Relaxed structures: C2/c GdNbO4(010) on Pmc21 InGaN2(010) [wurtzite (10-10)]

2 cells of GdNbO4(010) on 3 of InGaN2(010), with [101] along [001]; the film is strained by +4.8% and −3.7% in the plane and +0.5% along its normal. The learned potential PET-MAD placed the film on the substrate, for up to three pairs of terminations. DFT then relaxed up to 6 Å on each side of the interface, with the rest of the substrate held and the rest of the film rigid, and the same atoms of each slab alone.

The strained slab of C2/c GdNbO4(010) alone (16 Gd, 16 Nb and 64 O atoms), relaxed in r2SCAN+rVV10:
96
Lattice="0 5.4497 0 -10.0234 0 0 0 0 34.56" pbc="T T F"
O -5.045 2.085 6.695
O -0.034 2.085 6.695
O -7.872 4.214 6.694
O -2.86 4.214 6.694
Gd -6.458 0.424 7.608
Gd -1.446 0.424 7.608
Nb -8.964 3.149 7.707
Nb -3.952 3.149 7.707
O -7.888 1.807 8.578
O -2.876 1.807 8.578
O -5.028 4.49 8.579
O -0.017 4.49 8.579
O -5.434 1.816 9.365
O -0.422 1.816 9.365
O -7.482 4.48 9.364
O -2.471 4.48 9.364
Nb -6.458 3.148 10.233
Nb -1.446 3.148 10.233
Gd -8.963 0.423 10.399
Gd -3.951 0.423 10.399
O -7.699 2.261 11.299
O -2.687 2.261 11.299
O -5.215 4.035 11.298
O -0.203 4.035 11.298
O -5.182 1.285 12.197
O -0.17 1.285 12.197
O -7.731 5.009 12.196
O -2.719 5.009 12.196
Gd -8.964 3.15 13.091
Gd -3.952 3.15 13.091
Nb -6.458 0.425 13.254
Nb -1.446 0.425 13.254
O -7.458 1.762 14.143
O -2.446 1.762 14.143
O -5.455 4.538 14.145
O -0.444 4.538 14.145
O -9.964 1.76 14.884
O -4.952 1.76 14.884
O -7.962 4.537 14.883
O -2.95 4.537 14.883
Nb -8.965 0.422 15.776
Nb -3.953 0.422 15.776
Gd -6.458 3.148 15.936
Gd -1.447 3.148 15.936
O -7.686 1.284 16.828
O -2.674 1.284 16.828
O -5.227 5.008 16.833
O -0.215 5.008 16.833
O -5.225 2.284 17.729
O -0.213 2.284 17.729
O -7.688 4.01 17.73
O -2.676 4.01 17.73
Gd -6.458 0.425 18.624
Gd -1.446 0.425 18.624
Nb -8.964 3.15 18.787
Nb -3.952 3.15 18.787
O -7.961 1.813 19.677
O -2.95 1.813 19.677
O -9.964 4.487 19.675
O -4.952 4.487 19.675
O -5.456 1.813 20.416
O -0.444 1.813 20.416
O -7.458 4.485 20.417
O -2.446 4.485 20.417
Nb -6.459 3.147 21.308
Nb -1.447 3.147 21.308
Gd -8.964 0.424 21.469
Gd -3.953 0.424 21.469
O -7.732 2.284 22.366
O -2.721 2.284 22.366
O -5.18 4.009 22.361
O -0.169 4.009 22.361
O -5.201 1.301 23.241
O -0.189 1.301 23.241
O -7.715 4.994 23.241
O -2.703 4.994 23.241
Gd -8.965 3.151 24.127
Gd -3.953 3.151 24.127
Nb -6.46 0.427 24.302
Nb -1.448 0.427 24.302
O -7.479 1.788 25.146
O -2.467 1.788 25.146
O -5.443 4.512 25.144
O -0.431 4.512 25.144
O -5.032 1.748 25.953
O -0.02 1.748 25.953
O -7.891 4.549 25.958
O -2.88 4.549 25.958
Nb -8.968 0.425 26.844
Nb -3.957 0.425 26.844
Gd -6.462 3.149 26.855
Gd -1.45 3.149 26.855
O -7.869 1.522 27.823
O -2.857 1.522 27.823
O -5.061 4.78 27.821
O -0.049 4.78 27.821

The interface (24 Ga, 16 Gd, 24 In, 48 N, 16 Nb and 64 O atoms), relaxed in r2SCAN+rVV10:
192
Lattice="0 5.4497 0 -10.0234 0 0 0 0 57.6" pbc="T T F"
N -8.353 3.511 6.693
N -5.012 3.511 6.693
N -1.671 3.511 6.693
Ga -8.356 5.277 7.058
Ga -5.015 5.277 7.058
Ga -1.673 5.277 7.058
N -6.685 0.595 7.642
N -3.344 0.595 7.642
N -0.003 0.595 7.642
In -6.681 2.744 7.64
In -3.34 2.744 7.64
In 0.001 2.744 7.64
N -6.684 3.261 9.804
N -3.343 3.261 9.804
N -0.002 3.261 9.804
In -6.685 5.421 9.793
In -3.344 5.421 9.793
In -0.003 5.421 9.793
Ga -8.354 2.728 10.706
Ga -5.013 2.728 10.706
Ga -1.671 2.728 10.706
N -8.355 0.78 10.816
N -5.014 0.78 10.816
N -1.673 0.78 10.816
N -8.353 3.499 12.495
N -5.012 3.499 12.495
N -1.671 3.499 12.495
Ga -8.353 5.442 12.593
Ga -5.012 5.442 12.593
Ga -1.671 5.442 12.593
N -6.682 0.553 13.502
N -3.341 0.553 13.502
N 0 0.553 13.502
In -6.682 2.724 13.568
In -3.341 2.724 13.568
In 0 2.724 13.568
In -6.682 5.449 15.592
In -3.341 5.449 15.592
In 0 5.449 15.592
N -6.682 3.278 15.658
N -3.341 3.278 15.658
N 0 3.278 15.658
Ga -8.353 2.717 16.567
Ga -5.012 2.717 16.567
Ga -1.671 2.717 16.567
N -8.353 0.774 16.665
N -5.012 0.774 16.665
N -1.671 0.774 16.665
N -8.353 3.499 18.343
N -5.012 3.499 18.343
N -1.671 3.499 18.343
Ga -8.353 5.442 18.442
Ga -5.012 5.442 18.442
Ga -1.671 5.442 18.442
N -6.682 0.553 19.351
N -3.341 0.553 19.351
N 0 0.553 19.351
In -6.682 2.724 19.417
In -3.341 2.724 19.417
In 0 2.724 19.417
In -6.682 5.449 21.44
In -3.341 5.449 21.44
In 0 5.449 21.44
N -6.682 3.278 21.506
N -3.341 3.278 21.506
N 0 3.278 21.506
Ga -8.353 2.717 22.415
Ga -5.012 2.717 22.415
Ga -1.671 2.717 22.415
N -8.353 0.774 22.514
N -5.012 0.774 22.514
N -1.671 0.774 22.514
N -8.367 3.519 24.163
N -4.98 3.5 24.182
N -1.687 3.506 24.188
Ga -8.376 0.006 24.286
Ga -1.68 0.003 24.329
Ga -4.986 5.443 24.295
N -6.689 0.562 25.134
N -10.016 0.561 25.249
In -6.683 2.718 25.161
In -0.005 2.728 25.213
N -3.351 0.525 25.271
In -3.333 2.694 25.274
In -6.716 0.016 27.203
N -6.669 3.32 27.221
N -10.011 3.352 27.28
In -9.958 0.068 27.416
N -3.331 3.228 27.403
In -3.398 5.394 27.452
Ga -5.064 2.574 28.06
Ga -1.588 2.645 28.128
Ga -8.328 2.766 28.058
N -5.136 0.71 28.403
N -1.683 0.765 28.374
N -8.254 0.914 28.448
O -8.35 3.823 29.714
O -5.587 2.881 29.905
O -0.881 2.773 29.981
O -3.25 4.445 29.994
Gd -6.797 0.885 30.392
Gd -1.92 0.73 30.717
Nb -9.493 3.358 31.077
Nb -4.378 3.635 31.128
O -8.463 1.847 31.68
O -3.377 2.112 31.803
O -0.486 4.862 31.804
O -5.528 5.026 31.809
O -8.09 4.543 32.431
O -5.897 2.284 32.489
O -0.834 2.208 32.558
O -3.028 4.733 32.59
Gd -9.418 0.698 33.53
Nb -6.941 3.479 33.456
Nb -1.921 3.464 33.459
Gd -4.458 0.789 33.562
O -8.171 2.533 34.482
O -3.153 2.564 34.51
O -5.705 4.402 34.502
O -0.689 4.366 34.503
O -5.659 1.604 35.36
O -0.647 1.604 35.36
O -8.208 5.328 35.359
O -3.196 5.328 35.359
Gd -9.441 3.469 36.254
Gd -4.429 3.469 36.254
Nb -6.935 0.744 36.417
Nb -1.923 0.744 36.417
O -7.935 2.081 37.305
O -2.923 2.081 37.305
O -5.933 4.857 37.307
O -0.921 4.857 37.307
O -5.429 2.079 38.047
O -0.418 2.079 38.047
O -8.439 4.857 38.046
O -3.427 4.857 38.046
Nb -9.442 0.741 38.938
Nb -4.43 0.741 38.938
Gd -6.935 3.468 39.099
Gd -1.924 3.468 39.099
O -8.163 1.603 39.991
O -3.151 1.603 39.991
O -5.704 5.327 39.996
O -0.692 5.327 39.996
O -5.702 2.603 40.891
O -0.69 2.603 40.891
O -8.165 4.329 40.892
O -3.153 4.329 40.892
Gd -6.935 0.744 41.786
Gd -1.923 0.744 41.786
Nb -9.441 3.469 41.949
Nb -4.429 3.469 41.949
O -8.438 2.132 42.84
O -3.427 2.132 42.84
O -5.429 4.806 42.838
O -0.417 4.806 42.838
O -5.933 2.132 43.578
O -0.921 2.132 43.578
O -7.935 4.804 43.58
O -2.924 4.804 43.58
Nb -6.936 3.466 44.471
Nb -1.924 3.466 44.471
Gd -9.441 0.743 44.631
Gd -4.429 0.743 44.631
O -8.209 2.603 45.528
O -3.198 2.603 45.528
O -5.657 4.328 45.523
O -0.645 4.328 45.523
O -5.678 1.62 46.403
O -0.666 1.62 46.403
O -8.192 5.313 46.404
O -3.18 5.313 46.404
Gd -9.442 3.47 47.29
Gd -4.43 3.47 47.29
Nb -6.937 0.746 47.464
Nb -1.925 0.746 47.464
O -7.955 2.107 48.308
O -2.944 2.107 48.308
O -5.92 4.831 48.307
O -0.908 4.831 48.307
O -5.509 2.067 49.116
O -0.497 2.067 49.116
O -8.368 4.868 49.121
O -3.357 4.868 49.121
Nb -9.445 0.744 50.007
Nb -4.434 0.744 50.007
Gd -6.939 3.468 50.018
Gd -1.927 3.468 50.018
O -8.346 1.841 50.985
O -3.334 1.841 50.985
O -5.538 5.099 50.984
O -0.526 5.099 50.984
